Relaxed structures from a DFT study of TiCl4 adsorbed on GaAs(110), with one OH on each top Ga and one H on each top As

They can include metastable forms and reference structures, such as a clean host or a free molecule. Learned potentials proposed many of the starting structures, and made any amorphous part.

A slab (As30Cl4Ga30H24O12Ti), relaxed in r2SCAN+rVV10 with the first 42 atoms held:
101
Lattice="11.9803 0 0 0 11.2952 0 0 0 33" pbc="T T F"
H 0.693 4.458 5.005
H 4.683 4.457 5.003
H 8.671 4.458 5
H 0.688 10.106 5.002
H 4.677 10.106 5
H 8.676 10.107 5.001
O 3.862 4.509 5.504
O 7.853 4.507 5.505
O 11.853 4.505 5.507
O 3.858 10.156 5.505
O 7.857 10.155 5.505
O 11.848 10.156 5.504
H 2.028 2.266 5.864
H 6.022 2.264 5.863
H 10.014 2.266 5.864
H 2.027 7.912 5.863
H 6.022 7.912 5.863
H 10.016 7.911 5.863
Ga 0.007 5.607 6.942
Ga 4 5.609 6.94
Ga 7.993 5.608 6.941
Ga 0.006 11.257 6.94
Ga 3.999 11.257 6.94
Ga 7.994 11.256 6.94
As 2.003 1.36 7.065
As 5.997 1.359 7.064
As 9.991 1.36 7.066
As 2.004 7.007 7.065
As 5.997 7.007 7.065
As 9.991 7.006 7.065
Ga 1.995 2.848 9.015
Ga 5.989 2.847 9.014
Ga 9.982 2.848 9.015
As 0 4.254 8.992
As 3.993 4.253 8.988
As 7.986 4.253 8.988
Ga 1.995 8.495 9.015
Ga 5.989 8.495 9.014
Ga 9.983 8.493 9.014
As -0.001 9.901 8.988
As 3.993 9.901 8.988
As 7.987 9.9 8.988
Ga 0.003 0.008 10.98
Ga 7.987 0.006 10.985
As 2.004 1.41 10.995
As 5.988 1.418 10.987
As 9.986 1.414 10.996
Ga 0.003 5.635 11.011
Ga 3.978 5.661 10.985
Ga 7.999 5.665 10.978
As 1.991 7.076 11.001
As 5.986 7.062 10.992
As 9.995 7.068 10.992
Ga 3.998 11.285 11.015
Ga 5.987 2.93 12.901
Ga 2.001 2.811 12.993
Ga 9.977 2.812 12.999
As 0 4.222 13.017
As 3.964 4.271 12.985
As 8.015 4.264 12.964
Ga 1.993 8.496 12.994
Ga 5.999 8.46 12.995
Ga 9.992 8.496 12.973
As 0.003 9.904 12.972
As 7.982 9.89 12.977
As 4.011 9.895 13.055
As 6.02 1.509 14.852
As 6.032 6.944 14.923
As 2.007 7.006 14.933
As 10.008 7.021 14.917
Ga 4.086 0.059 15.048
As 2.001 1.323 14.97
As 9.979 1.309 14.964
Ga 0.012 5.604 15.049
Ga 8.051 5.574 15.031
Ga 0.001 11.183 15.048
Ga 7.918 11.28 14.977
Ga 4.003 5.592 15.051
H 2.017 2.273 16.134
H 6.042 2.389 16.071
H 6.065 7.843 16.123
H 1.969 7.917 16.13
H 10.022 7.931 16.115
H 9.967 2.231 16.152
O 11.874 9.886 16.304
O 7.403 10.079 16.274
O 3.865 4.366 16.381
O 8.068 4.389 16.4
H 5.598 10.175 16.443
O 11.832 4.481 16.464
O 4.622 10.333 16.56
H 0.617 4.5 17.047
H 8.824 4.519 16.983
H 0.335 10.122 17.128
H 4.251 4.663 17.212
H 7.605 10.355 17.176
Cl 2.301 11.223 18.086
Cl 4.23 7.843 18.191
Ti 4.159 10.045 18.563
Cl 6.094 11.068 19.028
Cl 3.589 9.835 20.699

A slab (As30Cl4Ga30H24O12Ti), relaxed in r2SCAN+rVV10 with the first 42 atoms held:
101
Lattice="11.9803 0 0 0 11.2952 0 0 0 33" pbc="T T F"
H 0.693 4.458 5.005
H 4.683 4.457 5.003
H 8.671 4.458 5
H 0.688 10.106 5.002
H 4.677 10.106 5
H 8.676 10.107 5.001
O 3.862 4.509 5.504
O 7.853 4.507 5.505
O 11.853 4.505 5.507
O 3.858 10.156 5.505
O 7.857 10.155 5.505
O 11.848 10.156 5.504
H 2.028 2.266 5.864
H 6.022 2.264 5.863
H 10.014 2.266 5.864
H 2.027 7.912 5.863
H 6.022 7.912 5.863
H 10.016 7.911 5.863
Ga 0.007 5.607 6.942
Ga 4 5.609 6.94
Ga 7.993 5.608 6.941
Ga 0.006 11.257 6.94
Ga 3.999 11.257 6.94
Ga 7.994 11.256 6.94
As 2.003 1.36 7.065
As 5.997 1.359 7.064
As 9.991 1.36 7.066
As 2.004 7.007 7.065
As 5.997 7.007 7.065
As 9.991 7.006 7.065
Ga 1.995 2.848 9.015
Ga 5.989 2.847 9.014
Ga 9.982 2.848 9.015
As 0 4.254 8.992
As 3.993 4.253 8.988
As 7.986 4.253 8.988
Ga 1.995 8.495 9.015
Ga 5.989 8.495 9.014
Ga 9.983 8.493 9.014
As -0.001 9.901 8.988
As 3.993 9.901 8.988
As 7.987 9.9 8.988
Ga 7.989 0 10.981
As 2.001 1.407 11.008
As 5.986 1.408 10.98
As 9.986 1.407 10.981
Ga 0.012 5.642 11.003
Ga 3.971 5.659 10.988
Ga 7.989 5.681 10.967
As 1.993 7.084 10.995
As 5.978 7.071 10.999
As 9.997 7.068 10.996
Ga 0.004 11.292 10.992
Ga 3.994 11.281 11.025
Ga 5.962 2.921 12.887
Ga 9.969 2.861 12.933
As 7.985 4.267 12.935
Ga 1.995 2.775 13.038
As 0.008 4.219 12.993
As 3.945 4.259 12.984
Ga 1.989 8.496 12.991
Ga 6.009 8.466 13.011
Ga 10 8.485 12.991
As 0.002 9.909 13.003
As 7.998 9.894 12.976
As 4.015 9.882 13.077
As 6.006 1.508 14.842
Ga 7.981 0.09 14.908
As 9.994 1.43 14.903
As 6.006 6.937 14.934
As 1.978 6.987 14.9
As 9.985 6.977 14.925
As 2.014 1.254 15.029
Ga 8.011 5.541 15.01
Ga 0.002 5.569 15.037
Ga 3.973 5.577 15.048
Ga 11.904 11.22 15.081
Ga 4.131 11.275 15.116
H 6.066 2.402 16.049
H 9.948 2.346 16.093
H 1.938 7.895 16.098
H 10.001 7.888 16.122
H 2.025 2.193 16.205
H 6.068 7.807 16.158
O 8.015 4.276 16.308
O 7.467 10.257 16.268
O 3.824 4.346 16.371
O 11.276 10.126 16.38
O 11.947 4.441 16.452
H 5.958 10.259 16.514
O 4.926 10.266 16.592
H 0.795 4.458 16.943
H 11.953 9.845 17.005
H 8.036 10.132 17.034
H 8.393 4.579 17.14
H 4.063 4.709 17.231
Cl 2.225 10.117 17.409
Ti 4.31 9.434 18.239
Cl 3.579 7.315 18.357
Cl 6.443 8.807 18.688
Cl 4.077 10.652 20.05

A slab (As30Cl4Ga30H24O12Ti), relaxed in r2SCAN+rVV10 with the first 42 atoms held:
101
Lattice="11.9803 0 0 0 11.2952 0 0 0 33" pbc="T T F"
H 0.693 4.458 5.005
H 4.683 4.457 5.003
H 8.671 4.458 5
H 0.688 10.106 5.002
H 4.677 10.106 5
H 8.676 10.107 5.001
O 3.862 4.509 5.504
O 7.853 4.507 5.505
O 11.853 4.505 5.507
O 3.858 10.156 5.505
O 7.857 10.155 5.505
O 11.848 10.156 5.504
H 2.028 2.266 5.864
H 6.022 2.264 5.863
H 10.014 2.266 5.864
H 2.027 7.912 5.863
H 6.022 7.912 5.863
H 10.016 7.911 5.863
Ga 0.007 5.607 6.942
Ga 4 5.609 6.94
Ga 7.993 5.608 6.941
Ga 0.006 11.257 6.94
Ga 3.999 11.257 6.94
Ga 7.994 11.256 6.94
As 2.003 1.36 7.065
As 5.997 1.359 7.064
As 9.991 1.36 7.066
As 2.004 7.007 7.065
As 5.997 7.007 7.065
As 9.991 7.006 7.065
Ga 1.995 2.848 9.015
Ga 5.989 2.847 9.014
Ga 9.982 2.848 9.015
As 0 4.254 8.992
As 3.993 4.253 8.988
As 7.986 4.253 8.988
Ga 1.995 8.495 9.015
Ga 5.989 8.495 9.014
Ga 9.983 8.493 9.014
As -0.001 9.901 8.988
As 3.993 9.901 8.988
As 7.987 9.9 8.988
As 6 1.379 10.934
As 1.994 1.389 10.988
As 9.975 1.398 10.993
Ga 11.97 5.644 11.008
Ga 3.98 5.689 10.968
Ga 8.009 5.686 10.967
As 1.981 7.079 10.997
As 5.999 7.087 11.015
As 9.991 7.099 11.016
Ga 7.995 11.249 11.036
Ga 3.992 11.278 11.008
Ga 11.97 11.285 10.995
Ga 5.995 2.95 12.762
As 3.951 4.248 12.923
As 8.019 4.268 12.941
Ga 1.996 2.79 12.977
Ga 9.976 2.803 12.985
As 0.003 4.203 12.992
Ga 1.982 8.491 12.993
Ga 6.047 8.498 13.031
Ga 9.931 8.514 13.03
As 4.009 9.869 13.034
As 11.965 9.885 12.999
As 7.982 10 13.148
As 5.984 1.578 14.712
As 5.985 6.904 14.922
As 9.995 6.944 14.931
As 2.002 6.973 14.908
Ga 4.129 0.089 14.952
As 2.016 1.317 14.969
As 10.022 1.379 15.019
Ga 3.984 5.529 14.989
Ga 8.003 5.521 15.044
Ga 0.013 5.557 15.032
Ga 0.002 11.192 15.052
Ga 7.903 0.202 15.339
H 5.775 2.55 15.843
H 2.063 2.257 16.142
H 10.184 2.364 16.145
H 1.977 7.857 16.129
H 5.909 7.713 16.186
H 10.057 7.802 16.163
O 3.805 4.325 16.342
O 7.98 4.277 16.375
O 0.046 9.93 16.352
O 11.927 4.451 16.468
O 4.789 10.511 16.491
Cl 7.866 9.531 16.567
H 4.303 9.714 16.746
H 0.789 4.417 16.934
H 8.601 4.497 17.078
O 7.229 0.755 17.238
H 4.236 4.597 17.158
H 11.833 10.26 17.234
H 7.087 1.693 17.422
Ti 6.162 10.725 18.184
Cl 5.232 8.644 18.588
Cl 4.768 0.933 19.032
Cl 7.536 10.533 19.91

A slab (As30Cl4Ga30H24O12Ti), relaxed in r2SCAN+rVV10 with the first 42 atoms held:
101
Lattice="11.9803 0 0 0 11.2952 0 0 0 33" pbc="T T F"
H 0.693 4.458 5.005
H 4.683 4.457 5.003
H 8.671 4.458 5
H 0.688 10.106 5.002
H 4.677 10.106 5
H 8.676 10.107 5.001
O 3.862 4.509 5.504
O 7.853 4.507 5.505
O 11.853 4.505 5.507
O 3.858 10.156 5.505
O 7.857 10.155 5.505
O 11.848 10.156 5.504
H 2.028 2.266 5.864
H 6.022 2.264 5.863
H 10.014 2.266 5.864
H 2.027 7.912 5.863
H 6.022 7.912 5.863
H 10.016 7.911 5.863
Ga 0.007 5.607 6.942
Ga 4 5.609 6.94
Ga 7.993 5.608 6.941
Ga 0.006 11.257 6.94
Ga 3.999 11.257 6.94
Ga 7.994 11.256 6.94
As 2.003 1.36 7.065
As 5.997 1.359 7.064
As 9.991 1.36 7.066
As 2.004 7.007 7.065
As 5.997 7.007 7.065
As 9.991 7.006 7.065
Ga 1.995 2.848 9.015
Ga 5.989 2.847 9.014
Ga 9.982 2.848 9.015
As 0 4.254 8.992
As 3.993 4.253 8.988
As 7.986 4.253 8.988
Ga 1.995 8.495 9.015
Ga 5.989 8.495 9.014
Ga 9.983 8.493 9.014
As -0.001 9.901 8.988
As 3.993 9.901 8.988
As 7.987 9.9 8.988
Ga 3.998 0.009 10.987
Ga 11.975 0.007 10.988
As 1.997 1.416 10.992
As 5.993 1.417 10.993
As 9.981 1.413 10.994
Ga 11.973 5.649 10.996
Ga 3.992 5.651 10.996
Ga 7.991 5.651 10.988
As 1.995 7.064 10.988
As 5.989 7.065 10.994
As 9.983 7.068 10.997
Ga 7.988 11.291 10.997
Ga 9.986 2.808 12.998
Ga 1.993 2.864 12.959
Ga 5.984 2.861 12.962
As 8 4.23 12.971
As 11.965 4.244 12.992
As 3.989 4.271 13.011
Ga 1.982 8.513 12.951
Ga 6.003 8.474 12.99
Ga 9.985 8.474 12.997
As 4.003 9.902 12.998
As 7.991 9.89 13.003
As 11.968 9.905 12.988
As 1.965 1.396 14.917
As 6.025 1.405 14.928
As 1.987 7.038 14.883
As 6.026 6.97 14.931
As 10.003 6.985 14.949
Ga 3.997 0.089 14.963
As 9.986 1.326 14.968
Ga 0.032 5.592 15.042
Ga 8.026 5.552 15.015
Ga 0.012 11.215 15.05
Ga 3.979 5.627 15.07
Ga 7.973 11.218 15.056
H 3.995 9.144 16.035
H 2.024 2.314 16.102
H 5.995 2.335 16.105
H 9.987 2.262 16.146
H 1.879 7.948 16.076
H 6.125 7.889 16.118
H 9.985 7.901 16.141
O 7.986 4.298 16.324
O 0.157 9.957 16.344
O 3.753 4.412 16.397
O 7.834 9.963 16.353
O 3.998 10.055 16.362
O 0.081 4.468 16.457
H 0.949 4.477 16.878
H 8.332 4.604 17.167
H 0.275 10.302 17.235
H 7.659 10.306 17.236
H 4.071 4.718 17.253
Cl 3.99 1.047 17.972
Cl 3.996 7.789 18.083
Ti 4.005 10.089 18.352
Cl 5.887 10.113 19.503
Cl 2.163 10.107 19.564

A slab (As30Cl4Ga30H24O12Ti), relaxed in r2SCAN+rVV10 with the first 42 atoms held:
101
Lattice="11.9803 0 0 0 11.2952 0 0 0 33" pbc="T T F"
H 0.693 4.458 5.005
H 4.683 4.457 5.003
H 8.671 4.458 5
H 0.688 10.106 5.002
H 4.677 10.106 5
H 8.676 10.107 5.001
O 3.862 4.509 5.504
O 7.853 4.507 5.505
O 11.853 4.505 5.507
O 3.858 10.156 5.505
O 7.857 10.155 5.505
O 11.848 10.156 5.504
H 2.028 2.266 5.864
H 6.022 2.264 5.863
H 10.014 2.266 5.864
H 2.027 7.912 5.863
H 6.022 7.912 5.863
H 10.016 7.911 5.863
Ga 0.007 5.607 6.942
Ga 4 5.609 6.94
Ga 7.993 5.608 6.941
Ga 0.006 11.257 6.94
Ga 3.999 11.257 6.94
Ga 7.994 11.256 6.94
As 2.003 1.36 7.065
As 5.997 1.359 7.064
As 9.991 1.36 7.066
As 2.004 7.007 7.065
As 5.997 7.007 7.065
As 9.991 7.006 7.065
Ga 1.995 2.848 9.015
Ga 5.989 2.847 9.014
Ga 9.982 2.848 9.015
As 0 4.254 8.992
As 3.993 4.253 8.988
As 7.986 4.253 8.988
Ga 1.995 8.495 9.015
Ga 5.989 8.495 9.014
Ga 9.983 8.493 9.014
As -0.001 9.901 8.988
As 3.993 9.901 8.988
As 7.987 9.9 8.988
Ga 3.977 0.023 10.973
Ga 8.006 0.023 10.977
As 1.986 1.428 10.993
As 5.991 1.42 10.997
As 9.997 1.426 10.998
Ga 3.99 5.647 10.999
Ga 7.989 5.642 10.998
Ga 11.974 5.645 10.996
As 1.994 7.058 11.002
As 5.99 7.061 10.981
As 9.979 7.057 10.996
Ga -0.001 11.282 11.004
Ga 5.997 8.598 12.873
Ga 1.98 2.836 12.991
Ga 5.998 2.839 12.99
Ga 9.987 2.804 13.019
As 3.994 4.242 13.015
As 7.998 4.239 13.007
As 11.966 4.239 12.994
Ga 1.997 8.463 13.004
Ga 9.973 8.457 12.995
As 3.964 9.924 12.963
As 8.02 9.927 12.97
As 11.972 9.859 12.999
As 6.044 7.169 14.802
As 1.952 1.351 14.92
As 5.986 1.35 14.929
Ga 4.111 5.739 14.95
As 9.981 1.299 14.962
Ga 7.938 5.667 14.993
As 2.006 6.967 14.983
As 9.997 6.981 14.981
Ga 3.967 11.292 14.994
Ga 0.011 5.542 15.054
Ga 0.011 11.18 15.055
Ga 7.954 11.208 15.056
H 6.05 8.028 16.032
H 1.959 2.249 16.12
H 5.978 2.219 16.153
H 10.025 2.219 16.153
H 1.993 7.896 16.163
H 9.977 7.924 16.155
O 11.938 4.279 16.351
O 7.36 4.621 16.401
O 0.091 9.936 16.359
O 7.883 9.96 16.358
O 4.646 4.808 16.515
H 5.635 4.731 16.587
Cl 3.982 9.864 16.646
H 4.197 3.89 16.91
H 0.245 4.575 17.221
H 7.923 4.588 17.179
H 0.502 10.277 17.163
H 7.446 10.278 17.157
O 3.734 2.769 17.415
Cl 1.857 0.619 18.791
Ti 3.704 1.902 18.856
Cl 5.657 0.804 18.97
Cl 3.563 3.366 20.509

A slab (As30Cl4Ga30H24O12Ti), relaxed in r2SCAN+rVV10 with the first 42 atoms held:
101
Lattice="11.9803 0 0 0 11.2952 0 0 0 33" pbc="T T F"
H 0.693 4.458 5.005
H 4.683 4.457 5.003
H 8.671 4.458 5
H 0.688 10.106 5.002
H 4.677 10.106 5
H 8.676 10.107 5.001
O 3.862 4.509 5.504
O 7.853 4.507 5.505
O 11.853 4.505 5.507
O 3.858 10.156 5.505
O 7.857 10.155 5.505
O 11.848 10.156 5.504
H 2.028 2.266 5.864
H 6.022 2.264 5.863
H 10.014 2.266 5.864
H 2.027 7.912 5.863
H 6.022 7.912 5.863
H 10.016 7.911 5.863
Ga 0.007 5.607 6.942
Ga 4 5.609 6.94
Ga 7.993 5.608 6.941
Ga 0.006 11.257 6.94
Ga 3.999 11.257 6.94
Ga 7.994 11.256 6.94
As 2.003 1.36 7.065
As 5.997 1.359 7.064
As 9.991 1.36 7.066
As 2.004 7.007 7.065
As 5.997 7.007 7.065
As 9.991 7.006 7.065
Ga 1.995 2.848 9.015
Ga 5.989 2.847 9.014
Ga 9.982 2.848 9.015
As 0 4.254 8.992
As 3.993 4.253 8.988
As 7.986 4.253 8.988
Ga 1.995 8.495 9.015
Ga 5.989 8.495 9.014
Ga 9.983 8.493 9.014
As -0.001 9.901 8.988
As 3.993 9.901 8.988
As 7.987 9.9 8.988
As 1.996 1.403 10.993
As 5.988 1.405 10.999
As 9.983 1.404 10.976
Ga 3.992 5.641 11
Ga 0.019 5.678 10.975
Ga 7.97 5.677 10.968
As 2.011 7.085 11.006
As 5.977 7.082 10.995
As 9.984 7.072 10.996
Ga 0.003 11.285 11.001
Ga 3.992 11.284 11
Ga 7.983 11.288 11.001
Ga 9.978 2.942 12.861
As 0.024 4.269 12.95
As 7.961 4.279 12.944
Ga 1.987 2.822 12.977
Ga 6.002 2.826 12.986
As 3.991 4.217 12.988
Ga 1.998 8.467 13.033
Ga 5.98 8.464 13.015
Ga 9.993 8.469 13.005
As 0.002 9.893 13.023
As 3.992 9.891 13.02
As 7.99 9.878 13.021
As 10.013 1.539 14.813
Ga 8.097 0.084 14.947
As 5.982 6.962 14.936
As 9.975 6.964 14.932
Ga 11.915 0.042 15.003
As 1.99 1.367 14.974
As 6.019 1.356 14.981
Ga 4.011 5.531 15.05
Ga 7.979 5.549 15.034
Ga 11.953 5.542 15.032
As 1.992 6.934 14.952
Ga 4 11.277 15.036
H 9.973 2.419 16.026
H 2.004 2.307 16.148
H 5.971 7.872 16.129
H 10.004 7.853 16.14
H 6.035 2.291 16.157
O 7.962 4.186 16.221
H 1.998 7.831 16.161
O 4.025 4.252 16.324
O 11.918 4.271 16.318
O 11.353 10.292 16.42
O 8.654 10.444 16.522
H 9.649 10.381 16.592
Cl 3.966 9.982 16.798
H 8.242 9.556 16.933
H 8.148 4.473 17.123
H 4.428 4.557 17.145
H 11.569 4.598 17.155
H 11.917 10.284 17.199
O 7.842 8.363 17.514
Cl 9.589 5.944 18.601
Cl 5.929 6.077 18.618
Ti 7.798 7.318 18.814
Cl 7.887 8.475 20.694

A slab (As30Cl4Ga30H24O12Ti), relaxed in r2SCAN+rVV10 with the first 42 atoms held:
101
Lattice="11.9803 0 0 0 11.2952 0 0 0 33" pbc="T T F"
H 0.693 4.458 5.005
H 4.683 4.457 5.003
H 8.671 4.458 5
H 0.688 10.106 5.002
H 4.677 10.106 5
H 8.676 10.107 5.001
O 3.862 4.509 5.504
O 7.853 4.507 5.505
O 11.853 4.505 5.507
O 3.858 10.156 5.505
O 7.857 10.155 5.505
O 11.848 10.156 5.504
H 2.028 2.266 5.864
H 6.022 2.264 5.863
H 10.014 2.266 5.864
H 2.027 7.912 5.863
H 6.022 7.912 5.863
H 10.016 7.911 5.863
Ga 0.007 5.607 6.942
Ga 4 5.609 6.94
Ga 7.993 5.608 6.941
Ga 0.006 11.257 6.94
Ga 3.999 11.257 6.94
Ga 7.994 11.256 6.94
As 2.003 1.36 7.065
As 5.997 1.359 7.064
As 9.991 1.36 7.066
As 2.004 7.007 7.065
As 5.997 7.007 7.065
As 9.991 7.006 7.065
Ga 1.995 2.848 9.015
Ga 5.989 2.847 9.014
Ga 9.982 2.848 9.015
As 0 4.254 8.992
As 3.993 4.253 8.988
As 7.986 4.253 8.988
Ga 1.995 8.495 9.015
Ga 5.989 8.495 9.014
Ga 9.983 8.493 9.014
As -0.001 9.901 8.988
As 3.993 9.901 8.988
As 7.987 9.9 8.988
Ga 7.983 0.001 10.987
Ga 11.978 0.003 10.995
As 2 1.412 10.981
As 5.99 1.414 10.996
As 9.982 1.413 11.004
Ga 7.985 5.631 11.006
Ga 4.009 5.673 10.972
Ga 11.964 5.662 10.989
As 1.994 7.067 10.999
As 6.003 7.073 10.999
As 9.973 7.069 10.986
Ga 4.001 11.292 10.997
Ga 2.003 2.931 12.885
Ga 5.981 2.815 12.998
Ga 9.972 2.804 13.019
As 7.981 4.222 13.011
As 4.021 4.273 12.955
As 11.951 4.254 12.982
Ga 2.013 8.493 12.987
Ga 6.001 8.467 13.011
Ga 9.972 8.487 12.971
As 0.004 9.891 13.006
As 4.008 9.896 13.011
As 7.981 9.896 12.98
As 2.027 1.506 14.825
As 2.01 6.984 14.917
As 9.967 7.011 14.899
Ga 3.932 0.015 15.015
Ga 0.089 0.078 14.95
As 5.986 1.34 14.978
As 9.97 1.306 15.002
Ga 4.004 5.56 15.027
Ga 11.961 5.64 14.996
As 6.007 6.973 14.961
Ga 8.011 5.558 15.067
Ga 7.963 11.179 15.054
H 2.014 2.378 16.047
H 5.984 2.283 16.15
H 1.993 7.86 16.139
H 10.044 7.926 16.088
H 9.982 2.236 16.182
H 6.04 7.893 16.151
O 3.965 4.261 16.286
O 8.066 4.277 16.336
O 7.827 9.887 16.303
O 3.349 10.26 16.416
O 0.58 10.385 16.494
H 1.552 10.27 16.625
Cl 11.959 4.375 16.776
H 11.928 9.678 17.049
H 3.971 10.124 17.137
H 3.819 4.578 17.182
H 8.331 4.629 17.194
H 8.031 10.18 17.203
O 11.106 8.883 17.691
Cl 8.637 6.984 18.453
Ti 10.074 8.633 18.993
Cl 8.931 10.543 19.315
Cl 11.267 8.125 20.781
